Relaxed surfaces of MgNa2Cl4 (Fd-3m)

Miller indices refer to the conventional cell with roughly a = 11.0 Å. A slab's termination, or an adsorbate's site, needn't be the most stable one. Unless it was free, the lattice is the bulk crystal's, which may come from another functional.

A (310) slab (48 Cl, 12 Mg and 24 Na atoms), relaxed in r2SCAN+rVV10 with the first 34 atoms held:
84
Lattice="10.9922 0 0 0 17.3802 0 0 0 25.265" pbc="T T F"
Cl 2.735 3.493 10.886
Na 5.496 3.476 10.894
Cl 8.257 3.459 10.903
Cl 8.231 12.149 10.903
Na 0 12.166 10.894
Cl 2.761 12.183 10.886
Cl 0.013 6.075 11.747
Cl 5.483 14.765 11.747
Mg 9.618 1.738 11.763
Cl 5.483 6.092 11.78
Na 8.244 6.083 11.763
Mg 6.87 10.428 11.763
Cl 0.013 14.782 11.78
Na 8.244 14.773 11.763
Na 5.496 0 12.632
Cl 8.257 0.017 12.624
Na 0 8.69 12.632
Cl 2.761 8.673 12.641
Cl 8.231 8.707 12.624
Cl 2.735 17.363 12.641
Na 2.748 2.607 13.502
Cl 5.509 2.615 13.518
Cl 10.979 2.599 13.485
Mg 4.122 6.952 13.502
Na 2.748 11.297 13.502
Cl 5.509 11.289 13.485
Cl 10.979 11.306 13.518
Mg 1.374 15.642 13.502
Na 0 5.214 14.371
Cl 2.761 5.231 14.362
Cl 8.231 5.197 14.379
Cl 2.735 13.921 14.362
Na 5.496 13.904 14.371
Cl 8.257 13.887 14.379
Cl 8.16 10.585 7.181
Na 5.497 10.911 7.441
Cl 2.89 11.037 7.532
Cl 0.112 4.337 8.236
Cl 5.302 13.48 8.224
Cl 5.822 4.117 8.284
Na 8.459 4.171 8.314
Na 8.423 13.049 8.281
Cl 0.252 13.303 8.376
Mg 2.735 13.124 8.706
Cl 8.191 6.892 8.984
Mg 8.556 9.166 9.004
Cl 2.897 15.557 9.038
Na 5.365 6.522 9.095
Cl 7.956 15.542 9.118
Cl 2.727 6.978 9.159
Na 10.824 15.799 9.259
Mg 5.471 15.584 9.525
Cl 6.055 9.484 9.763
Cl 5.329 0.555 9.924
Na 2.488 9.536 9.852
Na 2.637 0.942 9.964
Cl 10.928 0.917 10.002
Mg 1.356 5.22 9.953
Cl 10.664 9.605 9.95
Mg 6.852 3.471 15.312
Na 8.133 7.748 15.301
Cl 5.432 7.773 15.263
Cl 10.825 8.135 15.341
Cl 5.168 16.465 15.315
Na 7.984 16.535 15.413
Cl 0.559 16.586 15.502
Mg 10.967 10.486 15.74
Na 5.328 10.271 16.006
Cl 8.223 1.712 16.106
Cl 2.46 10.528 16.147
Na 10.861 2.168 16.17
Cl 8.393 10.513 16.227
Cl 2.695 1.798 16.281
Mg 3.06 16.904 16.261
Mg 8.231 12.947 16.559
Cl 5.748 12.767 16.889
Cl 5.608 4.353 17.029
Na 2.963 4.519 16.951
Cl 0.325 4.573 16.981
Cl 10.798 12.59 17.041
Na 2.927 13.021 16.984
Cl 8.387 15.033 17.733
Na 0 15.16 17.824
Cl 2.664 15.486 18.084

A (310) slab (48 Cl, 12 Mg and 24 Na atoms), relaxed in r2SCAN+rVV10 with the first 28 atoms held:
84
Lattice="10.9922 0 0 0 17.3802 0 0 0 24.4044" pbc="T T F"
Mg 6.87 3.476 10.903
Cl 0.013 7.83 10.92
Cl 5.483 7.813 10.886
Na 8.244 7.821 10.903
Mg 9.618 12.166 10.903
Cl 0.013 16.503 10.886
Cl 5.483 16.52 10.92
Na 8.244 16.511 10.903
Na 0 1.738 11.772
Cl 2.761 1.721 11.78
Cl 8.231 1.755 11.763
Cl 2.735 10.411 11.78
Na 5.496 10.428 11.772
Cl 8.257 10.445 11.763
Mg 4.122 0 12.641
Na 2.748 4.345 12.641
Cl 5.509 4.337 12.624
Mg 1.374 8.69 12.641
Na 2.748 13.035 12.641
Cl 10.979 13.027 12.624
Cl 10.979 4.353 12.658
Cl 5.509 13.044 12.658
Cl 8.257 6.935 13.518
Cl 2.735 6.969 13.502
Na 5.496 6.952 13.51
Na 0 15.642 13.51
Cl 8.231 15.625 13.518
Cl 2.761 15.659 13.502
Na 8.222 6.164 7.474
Cl 10.807 6.29 7.484
Na 8.266 14.854 7.474
Cl 5.681 14.98 7.484
Cl 5.476 6.642 7.565
Cl 0.02 15.332 7.565
Cl 8.429 0.122 8.248
Cl 8.059 8.812 8.248
Na 5.589 0.064 8.392
Cl 3.053 8.667 8.411
Na 10.9 8.754 8.392
Cl 2.443 17.358 8.411
Mg 10.753 0.234 8.56
Mg 5.736 8.925 8.56
Cl 0.115 2.484 9.048
Cl 5.558 2.718 9.044
Cl 5.382 11.174 9.048
Cl 10.931 11.408 9.044
Na 2.891 2.51 9.239
Na 2.605 11.2 9.239
Mg 3.933 6.694 9.369
Mg 1.563 15.384 9.369
Cl 2.562 5.028 10.006
Cl 8.112 5.245 9.966
Na 10.817 5.194 9.999
Cl 2.935 13.718 10.006
Na 5.671 13.884 9.999
Cl 8.376 13.935 9.966
Cl 0.407 0.9 14.393
Mg 9.651 5.248 14.421
Cl 5.089 9.59 14.393
Mg 6.838 13.938 14.421
Cl 4.82 0.93 14.637
Cl 0.677 9.62 14.637
Cl 8.45 3.38 14.97
Cl 8.038 12.07 14.97
Cl 2.864 3.619 15.406
Cl 2.632 12.309 15.406
Mg 2.489 1.334 15.458
Mg 3.007 10.024 15.458
Na 8.934 0.819 15.758
Na 7.555 9.509 15.758
Na 5.96 3.549 15.925
Na 10.528 12.239 15.925
Cl 0.084 6.043 16.096
Cl 5.559 6.182 16.064
Cl 5.412 14.733 16.096
Cl 10.929 14.872 16.064
Na 2.929 6.201 16.24
Na 2.567 14.892 16.24
Na 0.168 8.366 17.315
Na 5.328 17.056 17.315
Cl 2.675 0.035 17.361
Cl 2.822 8.725 17.361
Cl 7.04 1.504 17.482
Cl 9.448 10.194 17.482

A (100) slab (16 Cl, 4 Mg and 8 Na atoms), relaxed in r2SCAN+rVV10:
28
Lattice="7.7727 0 0 0 7.7727 0 0 0 25.8122" pbc="T T F"
Cl 0.196 4.286 7.219
Cl 3.691 4.286 7.219
Na 5.829 3.457 8.189
Mg 1.943 3.885 8.628
Cl 1.943 1.773 9.852
Na 3.898 7.469 10.057
Na 7.761 7.469 10.057
Cl 5.829 5.481 10.219
Cl 5.829 1.745 10.255
Cl 1.943 5.61 10.299
Mg 5.829 3.657 11.692
Na 1.943 1.764 12.713
Cl 0.001 7.564 12.821
Cl 3.885 7.564 12.821
Cl 0.001 3.678 12.991
Cl 3.885 3.678 12.991
Na 1.943 5.651 13.099
Mg 5.829 7.543 14.121
Cl 1.943 1.724 15.513
Cl 5.829 1.594 15.593
Cl 5.829 5.631 15.557
Na 3.898 3.583 15.755
Na 7.761 3.583 15.755
Cl 1.943 5.659 15.96
Mg 1.943 7.772 17.184
Na 5.829 7.343 17.623
Cl 0.196 0.4 18.593
Cl 3.691 0.4 18.593

A (111) slab (32 Cl, 8 Mg and 16 Na atoms), relaxed in r2SCAN+rVV10 with the first 22 atoms held:
56
Lattice="7.7727 0 0 0 13.4626 0 0 0 27.5127" pbc="T T F"
Cl 1.943 1.122 12.147
Cl 5.829 7.853 12.147
Cl 5.829 1.1 12.162
Cl 0.019 4.498 12.162
Cl 3.867 4.498 12.162
Cl 1.943 7.831 12.162
Cl 3.905 11.23 12.162
Cl 7.754 11.23 12.162
Na 0 2.244 13.756
Na 3.886 2.244 13.756
Na 5.829 5.609 13.756
Na 0 8.975 13.756
Na 3.886 8.975 13.756
Na 1.943 12.341 13.756
Cl 1.943 3.387 15.351
Cl 5.829 3.366 15.366
Cl 0.019 6.72 15.351
Cl 3.867 6.72 15.351
Cl 1.943 10.097 15.366
Cl 5.829 10.119 15.351
Cl 3.905 13.452 15.351
Cl 7.754 13.452 15.351
Na 0.116 13.099 7.77
Na 3.464 4.602 8.119
Na 4.569 10.658 8.413
Cl 0.522 2.028 8.714
Cl 4.138 2.182 8.847
Cl 5.768 5.554 8.84
Cl 7.018 9.291 8.782
Cl 2.281 12.261 8.945
Cl 3.527 8.437 9.001
Cl 1.44 5.67 9.161
Cl 5.832 12.701 9.193
Mg 2.353 1.065 9.835
Mg 5.631 7.67 9.793
Na 6.268 3.247 10.269
Na 1.504 9.788 10.302
Mg 1.933 5.61 11.408
Mg 5.835 12.347 11.512
Mg 1.937 5.623 16.122
Mg 5.829 12.337 16.053
Na 2.218 1.197 17.072
Na 5.848 7.648 17.078
Mg 6.079 3.362 17.715
Mg 1.836 9.979 17.716
Cl 1.531 5.764 18.376
Cl 5.689 12.489 18.399
Cl 3.616 8.69 18.529
Cl 0.26 2.39 18.618
Cl 2.118 12.157 18.607
Cl 4.23 2.213 18.662
Cl 5.732 5.458 18.698
Cl 7.645 9.114 18.659
Na 0.042 13.437 19.43
Na 3.412 4.551 19.512
Na 5.425 10.185 19.462
